Relaxed structures from a DFT study of W at the coincidence interface of Cu(111) with bcc Ta(110)

They can include metastable forms and reference structures, such as a clean host or a free molecule. Learned potentials proposed many of the starting structures, and made any amorphous part.

A periodic cell (Cu97Ta40W), relaxed in r2SCAN with the first 24 atoms held:
138
Lattice="7.5846 4.379 0 -2.5282 8.7579 0 0.9129 1.7468 23.9855" pbc="T T T"
Ta 0.338 3.872 20.048
Ta 3.619 4.77 20.002
Ta 6.896 5.652 20.015
Ta 4.634 7.392 20.05
Ta -0.975 8.268 20.037
Ta 0.043 10.903 19.997
Ta 3.338 11.817 20.033
Ta 1.357 6.507 20.109
Ta 2.33 9.189 20.098
Ta 5.619 10.016 20.083
Cu 1.108 2.26 22.237
Cu 2.27 4.449 22.222
Cu 5.094 4.63 22.236
Cu 1.385 11.192 22.22
Cu 3.554 6.615 22.31
Cu 6.22 6.824 22.319
Cu 0.084 9.008 22.298
Cu 5.026 13.202 22.303
Cu 4.904 8.844 22.408
Cu 3.815 10.988 22.425
Cu 6.289 11.154 22.401
Cu 7.389 9.021 22.455
Cu 1.112 6.769 22.619
Cu 2.482 8.844 22.604
Cu 2.802 2.09 0.336
Cu 0.246 2.046 0.412
Cu 6.583 4.239 0.392
Cu 4.059 4.25 0.401
Cu -0.978 8.674 0.374
Cu 2.8 10.816 0.415
Cu 1.519 4.211 0.499
Cu 5.307 6.423 0.504
Cu 4.071 8.603 0.513
Cu 1.527 8.652 0.501
Cu 5.345 10.843 0.454
Cu -1.036 4.245 0.588
Cu 2.801 6.385 0.553
Cu 0.24 6.464 0.596
Cu 1.544 1.347 2.469
Cu 0.258 3.507 2.548
Cu 2.807 3.519 2.494
Cu 5.331 3.524 2.481
Cu 6.597 5.705 2.506
Cu 1.523 10.104 2.505
Cu 4.042 10.089 2.52
Cu 5.327 12.293 2.491
Cu -1.039 5.712 2.596
Cu 1.506 5.694 2.581
Cu 4.056 5.694 2.553
Cu 0.241 7.921 2.562
Cu 2.766 7.889 2.561
Cu 5.292 7.882 2.59
Cu 0.274 0.605 4.558
Cu 1.531 2.797 4.561
Cu 4.059 2.792 4.558
Cu 0.225 4.977 4.62
Cu 2.778 4.975 4.587
Cu 5.324 4.982 4.565
Cu -1.031 7.171 4.628
Cu 1.489 7.161 4.628
Cu 4.017 7.163 4.623
Cu 6.572 7.168 4.595
Cu 2.766 9.346 4.599
Cu 0.252 9.364 4.596
Cu 5.272 9.351 4.639
Cu 4.05 11.543 4.566
Cu 0.261 2.071 6.608
Cu 2.779 2.063 6.628
Cu 6.586 4.24 6.601
Cu 1.493 4.264 6.626
Cu 4.046 4.253 6.601
Cu 5.297 6.451 6.629
Cu 2.775 10.788 6.63
Cu 0.218 6.435 6.71
Cu 2.744 6.431 6.676
Cu -1.022 8.623 6.685
Cu 1.497 8.605 6.69
Cu 4.005 8.61 6.725
Cu 6.538 8.636 6.678
Cu 5.279 10.805 6.707
Cu 2.744 3.568 8.625
Cu 6.576 5.701 8.605
Cu 2.776 12.234 8.599
Cu 1.474 1.351 8.696
Cu 0.236 3.536 8.674
Cu 4.037 5.734 8.652
Cu 1.485 10.053 8.7
Cu -1.029 5.726 8.798
Cu 1.485 5.704 8.779
Cu 2.761 7.848 8.845
Cu 0.235 7.897 8.799
Cu 5.312 7.916 8.761
Cu 4.003 10.05 8.824
Cu 5.265 12.259 8.76
Cu 5.305 4.924 10.544
Cu 3.944 2.867 10.583
Cu 6.655 7.054 10.703
Cu 1.54 2.878 10.752
Cu 2.892 5.098 10.818
Cu 0.066 9.472 10.796
Cu 5.2 13.703 10.817
Cu 0.237 4.875 10.865
Cu 4.235 7.213 10.914
Cu -1.066 7.257 10.879
Cu 5.37 9.447 10.938
Cu 3.894 11.53 10.915
Cu 1.394 7.038 10.972
W 2.61 9.299 11.079
Ta 0.963 1.72 13.112
Ta 1.917 4.328 13.113
Ta 5.333 5.256 13.052
Ta 6.289 7.867 13.12
Ta 1.769 11.339 13.077
Ta -0.294 6.085 13.172
Ta 2.98 6.942 13.175
Ta 0.778 8.691 13.182
Ta 4.013 9.582 13.239
Ta 5.059 12.242 13.157
Ta 0.325 3.9 15.433
Ta 3.628 4.765 15.366
Ta 6.92 5.658 15.4
Ta -0.907 8.277 15.438
Ta 0.085 10.908 15.402
Ta 3.367 11.798 15.434
Ta 1.349 6.508 15.479
Ta 4.637 7.376 15.461
Ta 2.356 9.147 15.514
Ta 5.625 10.029 15.468
Ta 0.964 1.71 17.72
Ta 1.972 4.339 17.722
Ta 5.252 5.214 17.71
Ta 1.709 11.343 17.73
Ta -0.304 6.074 17.799
Ta 2.977 6.97 17.79
Ta 6.263 7.834 17.76
Ta 0.706 8.708 17.779
Ta 3.986 9.598 17.795
Ta 5.008 12.221 17.75

A periodic cell (Cu97Ta40W), relaxed in r2SCAN with the first 24 atoms held:
138
Lattice="7.5846 4.379 0 -2.5282 8.7579 0 0.9129 1.7468 23.9855" pbc="T T T"
Ta 0.338 3.872 20.048
Ta 3.619 4.77 20.002
Ta 6.896 5.652 20.015
Ta 4.634 7.392 20.05
Ta -0.975 8.268 20.037
Ta 0.043 10.903 19.997
Ta 3.338 11.817 20.033
Ta 1.357 6.507 20.109
Ta 2.33 9.189 20.098
Ta 5.619 10.016 20.083
Cu 1.108 2.26 22.237
Cu 2.27 4.449 22.222
Cu 5.094 4.63 22.236
Cu 1.385 11.192 22.22
Cu 3.554 6.615 22.31
Cu 6.22 6.824 22.319
Cu 0.084 9.008 22.298
Cu 5.026 13.202 22.303
Cu 4.904 8.844 22.408
Cu 3.815 10.988 22.425
Cu 6.289 11.154 22.401
Cu 7.389 9.021 22.455
Cu 1.112 6.769 22.619
Cu 2.482 8.844 22.604
Cu 2.821 2.077 0.335
Cu 0.263 2.029 0.409
Cu 4.077 4.234 0.401
Cu 6.602 4.225 0.391
Cu -0.958 8.658 0.374
Cu 2.82 10.8 0.414
Cu 1.534 4.194 0.496
Cu 5.323 6.407 0.504
Cu 1.546 8.636 0.505
Cu 4.09 8.587 0.51
Cu 5.365 10.828 0.452
Cu -1.016 4.226 0.592
Cu 0.261 6.448 0.599
Cu 2.817 6.366 0.55
Cu 1.58 1.32 2.46
Cu 2.839 3.494 2.493
Cu 5.368 3.497 2.478
Cu 6.628 5.678 2.502
Cu 1.561 10.078 2.502
Cu 4.08 10.061 2.519
Cu 5.366 12.265 2.487
Cu 0.29 3.476 2.553
Cu -1 5.682 2.597
Cu 1.54 5.661 2.582
Cu 4.088 5.663 2.557
Cu 0.279 7.89 2.565
Cu 2.802 7.857 2.558
Cu 5.322 7.852 2.593
Cu 0.325 0.571 4.544
Cu 1.583 2.753 4.558
Cu 4.111 2.758 4.551
Cu 0.276 4.929 4.63
Cu 2.822 4.936 4.599
Cu 5.375 4.942 4.566
Cu -0.976 7.127 4.629
Cu 1.543 7.112 4.628
Cu 4.063 7.117 4.636
Cu 6.613 7.126 4.599
Cu 0.307 9.324 4.581
Cu 2.821 9.304 4.589
Cu 5.329 9.308 4.64
Cu 4.107 11.505 4.559
Cu 0.321 2.023 6.605
Cu 2.851 2.009 6.613
Cu 1.56 4.199 6.643
Cu 4.11 4.21 6.604
Cu 6.657 4.197 6.59
Cu 5.355 6.396 6.649
Cu 2.851 10.741 6.608
Cu 0.292 6.368 6.713
Cu 2.811 6.373 6.713
Cu 1.566 8.544 6.665
Cu -0.954 8.574 6.656
Cu 4.076 8.558 6.72
Cu 6.606 8.573 6.696
Cu 5.352 10.749 6.706
Cu 2.844 3.489 8.625
Cu 6.659 5.649 8.614
Cu 1.583 9.979 8.643
Cu 2.867 12.185 8.576
Cu 0.314 3.457 8.717
Cu 4.128 5.671 8.715
Cu -0.963 10.052 8.664
Cu 5.346 12.202 8.728
Cu -0.942 5.644 8.806
Cu 1.588 5.605 8.818
Cu 0.303 7.818 8.756
Cu 2.833 7.802 8.841
Cu 5.384 7.848 8.789
Cu 4.086 9.99 8.803
Cu 1.576 11.484 10.527
Cu 5.472 4.812 10.584
Cu 0.23 9.399 10.71
Cu 1.679 2.811 10.769
Cu 6.717 6.961 10.773
Cu 5.368 13.656 10.767
Cu 0.281 4.761 10.914
Cu 3.071 4.954 10.893
Cu -1.061 7.183 10.851
Cu 2.707 9.265 10.94
Cu 5.419 9.36 10.921
Cu 3.988 11.413 10.877
Cu 4.269 7.175 10.956
W 1.484 7.007 11.071
Ta 1.738 11.405 13.046
Ta 0.906 1.77 13.089
Ta 1.909 4.385 13.141
Ta 5.264 5.274 13.081
Ta 6.243 7.9 13.146
Ta 0.718 8.746 13.145
Ta 5.002 12.279 13.142
Ta -0.304 6.136 13.194
Ta 2.963 6.995 13.238
Ta 3.999 9.654 13.178
Ta 0.313 3.917 15.446
Ta 3.605 4.779 15.418
Ta 6.88 5.687 15.404
Ta -0.954 8.309 15.447
Ta 0.068 10.922 15.363
Ta 3.351 11.819 15.407
Ta 1.319 6.549 15.516
Ta 4.596 7.429 15.457
Ta 2.346 9.198 15.477
Ta 5.629 10.062 15.463
Ta 0.954 1.718 17.709
Ta 1.963 4.35 17.743
Ta 5.241 5.223 17.724
Ta 1.701 11.354 17.712
Ta 4.995 12.234 17.749
Ta -0.315 6.088 17.802
Ta 2.967 6.982 17.787
Ta 6.253 7.843 17.762
Ta 0.7 8.722 17.777
Ta 3.979 9.613 17.788

A periodic cell (Cu97Ta40W), relaxed in r2SCAN with the first 24 atoms held:
138
Lattice="7.5846 4.379 0 -2.5282 8.7579 0 0.9129 1.7468 23.9855" pbc="T T T"
Ta 0.338 3.872 20.048
Ta 3.619 4.77 20.002
Ta 6.896 5.652 20.015
Ta 4.634 7.392 20.05
Ta -0.975 8.268 20.037
Ta 0.043 10.903 19.997
Ta 3.338 11.817 20.033
Ta 1.357 6.507 20.109
Ta 2.33 9.189 20.098
Ta 5.619 10.016 20.083
Cu 1.108 2.26 22.237
Cu 2.27 4.449 22.222
Cu 5.094 4.63 22.236
Cu 1.385 11.192 22.22
Cu 3.554 6.615 22.31
Cu 6.22 6.824 22.319
Cu 0.084 9.008 22.298
Cu 5.026 13.202 22.303
Cu 4.904 8.844 22.408
Cu 3.815 10.988 22.425
Cu 6.289 11.154 22.401
Cu 7.389 9.021 22.455
Cu 1.112 6.769 22.619
Cu 2.482 8.844 22.604
Cu 2.829 2.096 0.335
Cu 0.268 2.051 0.409
Cu 6.609 4.245 0.392
Cu 4.083 4.254 0.4
Cu -0.95 8.678 0.371
Cu 2.827 10.82 0.415
Cu 1.541 4.215 0.499
Cu 5.331 6.425 0.507
Cu 4.096 8.608 0.512
Cu 1.553 8.655 0.502
Cu 5.372 10.846 0.45
Cu -1.01 4.247 0.593
Cu 2.825 6.388 0.552
Cu 0.266 6.467 0.602
Cu 1.591 1.357 2.457
Cu 2.854 3.528 2.495
Cu 5.38 3.533 2.479
Cu 6.644 5.713 2.507
Cu 1.574 10.111 2.503
Cu 4.092 10.097 2.521
Cu 5.378 12.3 2.484
Cu 0.303 3.514 2.555
Cu -0.99 5.716 2.602
Cu 1.554 5.7 2.583
Cu 4.101 5.699 2.555
Cu 0.291 7.927 2.567
Cu 2.814 7.894 2.562
Cu 5.336 7.888 2.592
Cu 0.347 0.62 4.546
Cu 1.602 2.81 4.56
Cu 4.132 2.806 4.554
Cu 0.297 4.985 4.629
Cu 2.844 4.988 4.596
Cu 5.393 4.995 4.566
Cu -0.96 7.18 4.633
Cu 1.559 7.169 4.632
Cu 4.086 7.168 4.631
Cu 6.633 7.18 4.599
Cu 0.321 9.382 4.583
Cu 2.84 9.356 4.596
Cu 5.344 9.359 4.645
Cu 4.123 11.557 4.561
Cu 0.35 2.091 6.598
Cu 2.871 2.083 6.623
Cu 1.59 4.277 6.642
Cu 4.135 4.273 6.605
Cu 6.681 4.264 6.589
Cu 5.384 6.462 6.648
Cu 2.873 10.803 6.621
Cu 0.313 6.446 6.72
Cu 2.836 6.445 6.695
Cu -0.932 8.64 6.67
Cu 1.582 8.625 6.668
Cu 4.101 8.619 6.729
Cu 6.636 8.646 6.691
Cu 5.37 10.812 6.71
Cu 2.868 3.582 8.642
Cu 6.705 5.736 8.608
Cu 2.904 12.267 8.576
Cu 1.589 1.372 8.676
Cu 0.369 3.552 8.696
Cu 4.141 5.755 8.705
Cu 1.601 10.081 8.668
Cu 5.374 12.265 8.739
Cu -0.913 5.737 8.81
Cu 1.612 5.719 8.802
Cu 0.332 7.918 8.774
Cu 2.845 7.885 8.818
Cu 5.439 7.922 8.789
Cu 4.116 10.043 8.829
Cu 5.499 4.94 10.558
Cu 1.619 11.632 10.557
Cu 0.243 9.507 10.743
Cu 1.715 2.874 10.789
Cu 6.835 7.085 10.76
Cu 5.371 13.701 10.772
Cu 0.387 4.911 10.87
Cu 3.03 5.036 10.898
Cu 1.521 7.102 10.946
Cu -0.929 7.302 10.886
Cu 2.641 9.349 10.927
Cu 4.016 11.478 10.866
Cu 5.525 9.512 10.971
W 4.26 7.297 11.052
Ta 0.943 1.697 13.11
Ta 1.896 4.301 13.138
Ta 5.217 5.21 13.059
Ta 0.688 8.684 13.138
Ta 1.648 11.293 13.066
Ta 5.048 12.223 13.136
Ta -0.329 6.089 13.178
Ta 2.95 6.945 13.238
Ta 6.183 7.856 13.162
Ta 3.973 9.591 13.166
Ta 0.283 3.89 15.429
Ta 3.601 4.744 15.417
Ta 6.878 5.638 15.402
Ta -0.946 8.268 15.443
Ta 0.042 10.888 15.396
Ta 3.337 11.778 15.386
Ta 1.334 6.515 15.475
Ta 4.611 7.396 15.498
Ta 2.33 9.166 15.473
Ta 5.608 10.035 15.475
Ta 0.946 1.703 17.718
Ta 1.957 4.337 17.733
Ta 5.239 5.208 17.725
Ta 1.696 11.338 17.716
Ta 4.991 12.217 17.739
Ta -0.316 6.078 17.799
Ta 2.965 6.97 17.783
Ta 6.252 7.833 17.763
Ta 0.695 8.708 17.773
Ta 3.973 9.598 17.8

A periodic cell (Cu97Ta40W), relaxed in r2SCAN with the first 24 atoms held:
138
Lattice="7.5846 4.379 0 -2.5282 8.7579 0 0.9129 1.7468 23.9855" pbc="T T T"
Ta 0.338 3.872 20.048
Ta 3.619 4.77 20.002
Ta 6.896 5.652 20.015
Ta 4.634 7.392 20.05
Ta -0.975 8.268 20.037
Ta 0.043 10.903 19.997
Ta 3.338 11.817 20.033
Ta 1.357 6.507 20.109
Ta 2.33 9.189 20.098
Ta 5.619 10.016 20.083
Cu 1.108 2.26 22.237
Cu 2.27 4.449 22.222
Cu 5.094 4.63 22.236
Cu 1.385 11.192 22.22
Cu 3.554 6.615 22.31
Cu 6.22 6.824 22.319
Cu 0.084 9.008 22.298
Cu 5.026 13.202 22.303
Cu 4.904 8.844 22.408
Cu 3.815 10.988 22.425
Cu 6.289 11.154 22.401
Cu 7.389 9.021 22.455
Cu 1.112 6.769 22.619
Cu 2.482 8.844 22.604
Cu 2.813 2.118 0.334
Cu 0.257 2.074 0.414
Cu 4.07 4.276 0.4
Cu 6.595 4.267 0.393
Cu -0.966 8.7 0.37
Cu 2.811 10.842 0.414
Cu 1.528 4.242 0.501
Cu 5.316 6.448 0.504
Cu 4.083 8.631 0.512
Cu 1.538 8.678 0.501
Cu 5.357 10.87 0.451
Cu -1.024 4.269 0.592
Cu 2.812 6.415 0.558
Cu 0.25 6.49 0.595
Cu 1.565 1.395 2.464
Cu 2.827 3.57 2.493
Cu 5.352 3.572 2.483
Cu 6.616 5.755 2.506
Cu 4.063 10.138 2.52
Cu 1.543 10.154 2.506
Cu 5.348 12.343 2.488
Cu 0.281 3.556 2.555
Cu 1.526 5.744 2.583
Cu 4.077 5.742 2.556
Cu -1.018 5.76 2.593
Cu 2.787 7.942 2.562
Cu 5.311 7.93 2.588
Cu 0.26 7.968 2.562
Cu 0.302 0.677 4.556
Cu 1.567 2.864 4.562
Cu 4.085 2.868 4.56
Cu 0.255 5.048 4.62
Cu 5.356 5.049 4.566
Cu 2.807 5.051 4.591
Cu -1.004 7.24 4.627
Cu 1.519 7.237 4.626
Cu 4.049 7.234 4.621
Cu 6.6 7.239 4.595
Cu 0.281 9.435 4.597
Cu 2.795 9.421 4.604
Cu 5.305 9.42 4.636
Cu 4.081 11.612 4.567
Cu 0.305 2.162 6.6
Cu 2.819 2.151 6.641
Cu 4.081 4.349 6.61
Cu 6.625 4.322 6.606
Cu 1.537 4.356 6.622
Cu 5.335 6.538 6.625
Cu 2.809 10.89 6.632
Cu 0.261 6.531 6.701
Cu 2.785 6.536 6.674
Cu -0.989 8.71 6.683
Cu 1.535 8.709 6.702
Cu 4.047 8.704 6.716
Cu 6.582 8.723 6.68
Cu 5.319 10.889 6.711
Cu 5.342 3.604 8.615
Cu 2.786 3.671 8.638
Cu 6.641 5.812 8.583
Cu 1.524 1.442 8.701
Cu 0.301 3.647 8.667
Cu 4.069 5.856 8.66
Cu 1.536 10.192 8.725
Cu -0.959 5.826 8.799
Cu 1.556 5.831 8.752
Cu 0.28 8.022 8.791
Cu 2.808 7.992 8.843
Cu 5.347 8.022 8.764
Cu 4.039 10.165 8.806
Cu 5.314 12.335 8.781
Cu 5.379 5.119 10.528
Cu 3.988 3.041 10.629
Cu 6.712 7.197 10.678
Cu 1.566 2.947 10.759
Cu 0.389 5.031 10.834
Cu 2.935 5.2 10.842
Cu 0.21 9.628 10.813
Cu 5.261 13.788 10.795
Cu 1.505 7.226 10.914
Cu 4.229 7.324 10.946
Cu -0.931 7.437 10.928
Cu 3.832 11.644 10.907
Cu 2.642 9.416 10.96
W 5.4 9.606 11.055
Ta 5.221 5.127 13.049
Ta 1.005 1.65 13.098
Ta 1.962 4.27 13.126
Ta 6.251 7.799 13.124
Ta 1.706 11.259 13.103
Ta 5.046 12.155 13.142
Ta -0.33 6.032 13.191
Ta 2.948 6.881 13.169
Ta 0.712 8.644 13.164
Ta 3.995 9.531 13.238
Ta 0.327 3.854 15.437
Ta 3.607 4.721 15.396
Ta 6.891 5.621 15.366
Ta 0.079 10.857 15.409
Ta 3.36 11.762 15.432
Ta 1.326 6.48 15.464
Ta 4.619 7.34 15.46
Ta -0.942 8.248 15.454
Ta 2.367 9.112 15.469
Ta 5.642 9.99 15.512
Ta 0.954 1.691 17.71
Ta 1.967 4.321 17.733
Ta 5.245 5.195 17.709
Ta 1.707 11.325 17.729
Ta -0.305 6.064 17.801
Ta 2.971 6.953 17.775
Ta 6.259 7.819 17.763
Ta 0.703 8.695 17.777
Ta 3.985 9.583 17.795
Ta 5 12.205 17.759

A periodic cell (Cu97Ta40W), relaxed in r2SCAN with the first 24 atoms held:
138
Lattice="7.5846 4.379 0 -2.5282 8.7579 0 0.9129 1.7468 23.9855" pbc="T T T"
Ta 0.338 3.872 20.048
Ta 3.619 4.77 20.002
Ta 6.896 5.652 20.015
Ta 4.634 7.392 20.05
Ta -0.975 8.268 20.037
Ta 0.043 10.903 19.997
Ta 3.338 11.817 20.033
Ta 1.357 6.507 20.109
Ta 2.33 9.189 20.098
Ta 5.619 10.016 20.083
Cu 1.108 2.26 22.237
Cu 2.27 4.449 22.222
Cu 5.094 4.63 22.236
Cu 1.385 11.192 22.22
Cu 3.554 6.615 22.31
Cu 6.22 6.824 22.319
Cu 0.084 9.008 22.298
Cu 5.026 13.202 22.303
Cu 4.904 8.844 22.408
Cu 3.815 10.988 22.425
Cu 6.289 11.154 22.401
Cu 7.389 9.021 22.455
Cu 1.112 6.769 22.619
Cu 2.482 8.844 22.604
Cu 2.843 2.074 0.334
Cu 0.285 2.025 0.41
Cu 4.1 4.23 0.403
Cu 6.624 4.222 0.389
Cu -0.932 8.655 0.373
Cu 2.844 10.799 0.415
Cu 5.391 10.823 0.45
Cu 1.555 4.19 0.494
Cu 2.839 6.363 0.548
Cu 5.346 6.402 0.508
Cu 1.572 8.633 0.507
Cu 4.113 8.582 0.508
Cu -0.993 4.222 0.597
Cu 0.284 6.441 0.603
Cu 1.623 1.313 2.459
Cu 2.88 3.485 2.492
Cu 5.411 3.491 2.48
Cu 6.669 5.671 2.506
Cu 1.606 10.073 2.501
Cu 4.126 10.053 2.515
Cu 5.409 12.261 2.476
Cu 0.332 3.468 2.553
Cu 1.581 5.65 2.584
Cu -0.957 5.672 2.605
Cu 4.126 5.655 2.557
Cu 2.846 7.849 2.561
Cu 5.362 7.843 2.6
Cu 0.326 7.881 2.564
Cu 0.39 0.564 4.54
Cu 4.173 11.499 4.55
Cu 1.642 2.746 4.562
Cu 4.174 2.751 4.551
Cu 0.337 4.913 4.637
Cu 2.883 4.921 4.607
Cu 5.431 4.934 4.568
Cu -0.916 7.121 4.619
Cu 1.608 7.096 4.628
Cu 4.126 7.102 4.645
Cu 6.674 7.114 4.606
Cu 0.373 9.315 4.574
Cu 2.886 9.296 4.585
Cu 5.39 9.295 4.651
Cu 0.402 2.012 6.611
Cu 4.189 4.196 6.619
Cu 1.653 8.524 6.649
Cu -0.87 8.566 6.649
Cu 2.935 10.736 6.595
Cu 0.403 10.76 6.604
Cu 4.21 12.951 6.579
Cu 1.641 4.185 6.664
Cu 0.364 6.354 6.695
Cu 2.896 6.35 6.727
Cu 5.439 6.379 6.665
Cu 4.154 8.534 6.73
Cu 6.688 8.555 6.713
Cu 5.429 10.737 6.697
Cu 6.773 5.638 8.637
Cu 1.693 9.959 8.606
Cu 2.987 12.188 8.57
Cu 0.426 3.438 8.745
Cu 2.944 3.474 8.664
Cu 0.399 7.799 8.721
Cu -0.855 10.042 8.657
Cu 5.447 12.191 8.71
Cu -0.861 5.627 8.796
Cu 1.659 5.604 8.81
Cu 4.248 5.638 8.756
Cu 5.488 7.822 8.809
Cu 4.173 9.955 8.781
Cu 2.931 7.753 8.86
Cu 1.764 11.427 10.507
Cu 0.396 9.356 10.649
Cu 5.665 4.775 10.658
Cu 1.817 2.726 10.837
Cu 6.856 6.96 10.807
Cu -0.925 7.171 10.821
Cu -2.037 9.259 10.764
Cu 4.143 11.343 10.825
Cu 0.405 4.782 10.912
Cu 1.496 7.042 10.924
Cu 2.801 9.165 10.932
Cu 5.532 9.345 10.929
W 3.104 4.966 11.031
Cu 4.402 7.183 10.989
Ta 1.652 11.386 13.031
Ta 0.879 1.733 13.11
Ta 5.122 5.294 13.116
Ta 0.633 8.739 13.112
Ta 4.977 12.276 13.131
Ta 1.897 4.377 13.223
Ta -0.346 6.143 13.155
Ta 2.909 7.034 13.178
Ta 6.215 7.919 13.168
Ta 4.011 9.673 13.171
Ta 6.837 5.687 15.395
Ta -0.988 8.309 15.428
Ta 2.316 9.191 15.433
Ta 0.051 10.918 15.402
Ta 3.317 11.809 15.405
Ta 0.297 3.93 15.453
Ta 3.586 4.809 15.466
Ta 1.298 6.579 15.487
Ta 4.581 7.449 15.468
Ta 5.608 10.07 15.466
Ta 0.941 1.72 17.72
Ta 1.952 4.354 17.742
Ta 5.233 5.226 17.725
Ta 1.692 11.353 17.724
Ta 4.981 12.235 17.742
Ta -0.325 6.098 17.795
Ta 2.954 6.99 17.794
Ta 6.244 7.852 17.767
Ta 0.685 8.728 17.761
Ta 3.966 9.616 17.779

A periodic cell (Cu97Ta40W), relaxed in r2SCAN with the first 24 atoms held:
138
Lattice="7.5846 4.379 0 -2.5282 8.7579 0 0.9129 1.7468 23.9855" pbc="T T T"
Ta 0.338 3.872 20.048
Ta 3.619 4.77 20.002
Ta 6.896 5.652 20.015
Ta 4.634 7.392 20.05
Ta -0.975 8.268 20.037
Ta 0.043 10.903 19.997
Ta 3.338 11.817 20.033
Ta 1.357 6.507 20.109
Ta 2.33 9.189 20.098
Ta 5.619 10.016 20.083
Cu 1.108 2.26 22.237
Cu 2.27 4.449 22.222
Cu 5.094 4.63 22.236
Cu 1.385 11.192 22.22
Cu 3.554 6.615 22.31
Cu 6.22 6.824 22.319
Cu 0.084 9.008 22.298
Cu 5.026 13.202 22.303
Cu 4.904 8.844 22.408
Cu 3.815 10.988 22.425
Cu 6.289 11.154 22.401
Cu 7.389 9.021 22.455
Cu 1.112 6.769 22.619
Cu 2.482 8.844 22.604
Cu 2.833 2.086 0.334
Cu 0.274 2.038 0.409
Cu 4.087 4.244 0.399
Cu 6.614 4.233 0.391
Cu -0.944 8.669 0.371
Cu 2.832 10.81 0.414
Cu 5.378 10.835 0.448
Cu 1.545 4.204 0.498
Cu 5.335 6.414 0.506
Cu 1.559 8.644 0.504
Cu 4.101 8.596 0.51
Cu -1.003 4.235 0.592
Cu 2.828 6.378 0.55
Cu 0.271 6.455 0.601
Cu 1.601 1.338 2.458
Cu 2.862 3.508 2.494
Cu 5.387 3.515 2.477
Cu 6.649 5.693 2.505
Cu 1.583 10.094 2.501
Cu 4.103 10.078 2.518
Cu 5.388 12.282 2.478
Cu 0.311 3.492 2.553
Cu -0.981 5.696 2.6
Cu 1.561 5.678 2.581
Cu 4.106 5.68 2.556
Cu 0.301 7.907 2.563
Cu 2.823 7.875 2.562
Cu 5.345 7.869 2.59
Cu 0.359 0.591 4.54
Cu 4.137 11.534 4.55
Cu 1.612 2.78 4.561
Cu 4.142 2.78 4.553
Cu 0.307 4.951 4.628
Cu 2.852 4.958 4.6
Cu 5.401 4.967 4.567
Cu 1.574 7.137 4.627
Cu 4.1 7.142 4.63
Cu 6.645 7.148 4.601
Cu -0.945 7.152 4.621
Cu 2.854 9.33 4.591
Cu 5.359 9.329 4.645
Cu 0.338 9.351 4.58
Cu 0.363 2.047 6.601
Cu 2.888 2.048 6.616
Cu 4.146 4.241 6.612
Cu 6.694 4.232 6.586
Cu 2.891 10.777 6.605
Cu 1.599 4.235 6.651
Cu 0.327 6.399 6.701
Cu 2.858 6.41 6.696
Cu 5.396 6.425 6.656
Cu -0.913 8.601 6.655
Cu 1.61 8.581 6.663
Cu 4.12 8.584 6.727
Cu 6.65 8.598 6.699
Cu 5.386 10.782 6.688
Cu 2.885 3.542 8.65
Cu 6.709 5.68 8.622
Cu 1.631 10.033 8.643
Cu 2.914 12.23 8.577
Cu 0.383 3.479 8.722
Cu 4.17 5.71 8.726
Cu 0.354 7.856 8.735
Cu -0.91 10.078 8.66
Cu 5.395 12.229 8.723
Cu -0.911 5.683 8.787
Cu 1.633 5.686 8.79
Cu 2.89 7.845 8.837
Cu 5.443 7.876 8.803
Cu 4.128 10.023 8.785
Cu 1.634 11.551 10.545
Cu 5.518 4.855 10.602
Cu 0.318 9.399 10.678
Cu 1.768 2.768 10.807
Cu 6.774 6.981 10.786
Cu 4.033 11.438 10.847
Cu 5.431 13.668 10.763
Cu 3.079 5.043 10.912
Cu 1.554 7.124 10.907
Cu -0.94 7.231 10.863
Cu 2.738 9.282 10.933
Cu 5.407 9.412 10.917
W 0.374 4.856 10.995
Cu 4.323 7.207 10.973
Ta 0.899 1.768 13.098
Ta 5.203 5.258 13.09
Ta 0.675 8.735 13.115
Ta 1.736 11.333 13.071
Ta 4.977 12.283 13.12
Ta 1.941 4.36 13.192
Ta -0.329 6.107 13.206
Ta 2.921 6.992 13.176
Ta 6.213 7.908 13.165
Ta 3.981 9.624 13.189
Ta 3.595 4.786 15.422
Ta 6.873 5.667 15.399
Ta -0.961 8.291 15.42
Ta 0.053 10.909 15.395
Ta 3.336 11.805 15.411
Ta 0.296 3.915 15.473
Ta 1.334 6.551 15.498
Ta 4.592 7.421 15.458
Ta 2.322 9.178 15.453
Ta 5.601 10.048 15.488
Ta 0.946 1.713 17.721
Ta 1.962 4.345 17.744
Ta 5.238 5.217 17.72
Ta 1.697 11.347 17.726
Ta 4.993 12.227 17.739
Ta -0.315 6.085 17.804
Ta 2.963 6.983 17.784
Ta 6.247 7.839 17.769
Ta 0.69 8.72 17.763
Ta 3.969 9.609 17.794
